Relaxed structures: C2/c Bi2Se3O10(100) on R-3m NaInSe2(01-12)

1 cell of Bi2Se3O10(100) on 2 of NaInSe2(01-12), with [010] along [01-1-1]; the film is strained by −0.9% and −2.0% in the plane and +1.2% along its normal. The learned potential PET-MAD placed the film on the substrate, for up to three pairs of terminations. DFT then relaxed up to 6 Å on each side of the interface, with the rest of the substrate held and the rest of the film rigid, and the same atoms of each slab alone.

The interface (12 Bi, 14 In, 14 Na, 60 O and 46 Se atoms), relaxed in r2SCAN+rVV10:
146
Lattice="0 7.27 0 -7.959 0 0 0 0 60.48" pbc="T T F"
Se -7.933 5.424 7.178
Se -3.954 5.424 7.178
In -5.948 4.713 8.741
In -1.968 4.713 8.741
Na -7.951 0.602 8.786
Na -3.971 0.602 8.786
Se -3.985 3.268 10.221
Se -0.005 3.268 10.221
Se -5.964 6.663 10.585
Se -1.984 6.663 10.585
Na -5.968 1.908 12.024
Na -1.988 1.908 12.024
In -7.957 5.431 12.051
In -3.978 5.431 12.051
Se -5.969 4.356 13.62
Se -1.99 4.356 13.62
Se -3.98 0.382 13.733
Se 0 0.382 13.733
Na -3.98 2.913 15.311
Na 0 2.913 15.311
In -5.969 6.548 15.311
In -1.99 6.548 15.311
Se -3.98 5.445 16.89
Se 0 5.445 16.89
Se -5.969 1.471 17.003
Se -1.99 1.471 17.003
In -3.98 0.367 18.581
In 0 0.367 18.581
Na -5.969 4.003 18.581
Na -1.99 4.003 18.581
Se -5.969 6.534 20.16
Se -1.99 6.534 20.16
Se -3.98 2.56 20.272
Se 0 2.56 20.272
In -5.969 1.457 21.851
In -1.99 1.457 21.851
Na -3.98 5.092 21.851
Na 0 5.092 21.851
Se -3.98 0.353 23.429
Se 0 0.353 23.429
Se -5.969 3.65 23.542
Se -1.99 3.65 23.542
In -3.977 2.551 25.122
In -0.012 2.575 25.126
Na -5.97 6.155 25.098
Na -1.979 6.198 25.132
Se -5.983 1.368 26.654
Se -1.992 1.45 26.72
Se -7.953 4.81 26.799
Se -3.982 4.773 26.827
In -5.932 3.496 28.253
Na -4.01 0.092 28.433
In -1.917 3.616 28.413
Na -0.206 0.131 28.823
O -1.876 5.763 29.404
Se -7.803 2.914 29.958
Se -4.014 2.863 29.993
O -4.16 6.41 30.606
Se -2.594 6.043 30.869
O -1.671 7.232 31.54
O -2.422 4.829 31.999
O -6.822 7.239 32.217
Se -5.343 0.761 32.405
Se -1.376 2.218 32.611
Bi -4.392 3.962 33.043
O -3.051 2.251 33.055
O -0.631 3.474 33.485
Bi -0.399 6.246 33.521
O -4.533 6.972 33.487
O -5.684 2.075 33.564
O -1.013 1.069 33.887
O -6.358 4.603 34.881
O -3.347 3.806 35.085
O -2.287 6.225 35.083
O -7.15 7.053 35.227
Bi -3.659 0.696 35.337
Bi -7.574 2.658 35.356
O -0.874 4.4 36.053
Se -2.514 4.838 36.147
Se -6.417 5.812 36.155
O -4.789 6.265 36.202
O -1.445 1.792 36.648
O -5.432 1.644 36.675
O -2.938 0.079 37.781
O -6.839 3.487 37.788
Se -1.54 0.9 38.038
Se -5.506 2.554 38.055
O -4.104 3.369 38.312
O -0.201 7.243 38.304
O -5.603 1.662 39.446
O -1.616 1.81 39.419
Se -4.529 5.901 39.85
O -2.2 4.472 39.943
Se -0.539 4.796 39.867
O -6.169 6.314 39.885
Bi -3.421 2.744 40.741
Bi -7.406 0.716 40.75
O -7.739 3.602 40.837
O -3.795 7.079 40.852
O -4.62 4.636 41.075
O -0.597 6.07 41.096
O -1.516 1.027 42.344
O -5.444 2.449 42.368
O -6.271 0.011 42.591
O -2.319 3.491 42.607
Bi -6.64 4.34 42.703
Bi -2.656 6.378 42.689
O -7.862 2.61 43.503
O -3.898 0.77 43.568
Se -5.538 1.184 43.596
Se -1.565 2.296 43.578
O -0.486 5.279 44.03
O -4.458 5.427 44.003
O -5.95 3.714 45.136
O -1.893 7.122 45.144
Se -4.553 4.535 45.393
Se -0.559 6.189 45.41
O -3.214 3.608 45.659
O -7.117 7.004 45.667
O -0.656 5.297 46.801
O -4.629 5.445 46.774
Se -7.664 2.277 47.224
O -5.272 0.863 47.262
Se -3.61 1.238 47.272
O -1.302 2.721 47.501
Bi -6.428 6.416 48.057
O -2.913 0.034 48.224
O -6.767 3.355 48.247
Bi -2.546 4.489 48.183
O -7.787 0.897 48.252
O -3.746 2.549 48.475
O -4.494 4.928 49.727
O -0.72 6.188 49.759
O -5.443 0.076 49.915
Bi -5.695 2.845 50.037
Bi -1.669 0.853 50.118
O -1.572 3.805 50.15
O -6.967 4.586 50.738
O -7.531 1.819 50.807
Se -0.642 4.945 51.02
Se -4.723 6.183 50.954
O -3.167 6.754 51.149
O -0.985 0.438 52.337
Se -7.657 1.496 52.515
O -6.265 0.815 52.958
O -0.116 2.879 53.227

The strained slab of C2/c Bi2Se3O10(100) alone (12 Bi, 60 O and 18 Se atoms), relaxed in r2SCAN+rVV10:
90
Lattice="0 7.27 0 -7.959 0 0 0 0 36" pbc="T T F"
O -1.959 4.17 6.551
O -3.773 6.25 6.77
Se -2.377 5.578 7.211
O -1.088 6.639 7.375
O -6.885 0.354 8.561
Se -5.327 0.926 8.747
Se -1.445 2.155 8.669
O -2.502 5.291 8.93
O -3.079 2.521 8.962
O -0.508 3.294 9.53
Bi -0.421 6.259 9.599
Bi -4.336 4.257 9.671
O -4.597 7.035 9.781
O -1.371 0.929 9.947
O -5.547 2.179 9.978
O -6.302 4.567 11.229
Bi -7.504 2.624 11.512
O -3.29 3.768 11.473
O -2.256 6.22 11.469
O -7.128 7.082 11.486
Bi -3.632 0.688 11.646
O -0.785 4.385 12.202
Se -6.439 5.872 12.441
Se -2.378 4.838 12.495
O -4.774 6.25 12.464
O -5.422 1.668 12.938
O -1.434 1.817 12.912
O -2.927 0.104 14.045
O -6.829 3.511 14.052
Se -1.53 0.924 14.302
Se -5.495 2.578 14.318
O -4.093 3.393 14.576
O -0.191 7.267 14.568
O -5.592 1.686 15.71
O -1.605 1.834 15.683
Se -0.529 4.82 16.131
Se -4.518 5.925 16.114
O -6.159 6.338 16.149
O -2.189 4.497 16.206
Bi -7.396 0.74 17.014
Bi -3.411 2.768 17.005
O -7.728 3.626 17.101
O -3.785 7.103 17.116
O -4.61 4.66 17.339
O -0.587 6.095 17.36
O -1.506 1.051 18.607
O -5.434 2.473 18.632
O -6.26 0.036 18.854
O -2.308 3.515 18.87
Bi -6.629 4.364 18.967
Bi -2.645 6.402 18.953
O -3.888 0.795 19.831
Se -1.554 2.321 19.842
O -7.852 2.634 19.766
Se -5.527 1.208 19.86
O -0.475 5.303 20.294
O -4.447 5.452 20.267
O -5.94 3.739 21.4
O -1.883 7.146 21.407
Se -4.542 4.559 21.657
Se -0.549 6.213 21.674
O -3.203 3.632 21.923
O -7.106 7.028 21.931
O -4.618 5.469 23.038
O -0.646 5.321 23.065
O -5.262 0.887 23.526
Se -3.6 1.262 23.536
Se -7.654 2.301 23.488
O -1.291 2.746 23.764
Bi -6.418 6.44 24.321
Bi -2.535 4.514 24.447
O -2.903 0.058 24.488
O -7.777 0.921 24.515
O -6.757 3.379 24.511
O -3.736 2.573 24.739
O -4.483 4.952 25.991
O -0.709 6.212 26.023
O -5.432 0.1 26.179
Bi -5.684 2.87 26.3
Bi -1.658 0.878 26.382
O -1.561 3.829 26.414
O -6.957 4.61 27.002
O -7.521 1.844 27.071
Se -4.712 6.208 27.217
Se -0.631 4.969 27.284
O -3.156 6.779 27.413
O -0.975 0.462 28.601
Se -7.647 1.521 28.779
O -6.254 0.839 29.222
O -0.105 2.904 29.491
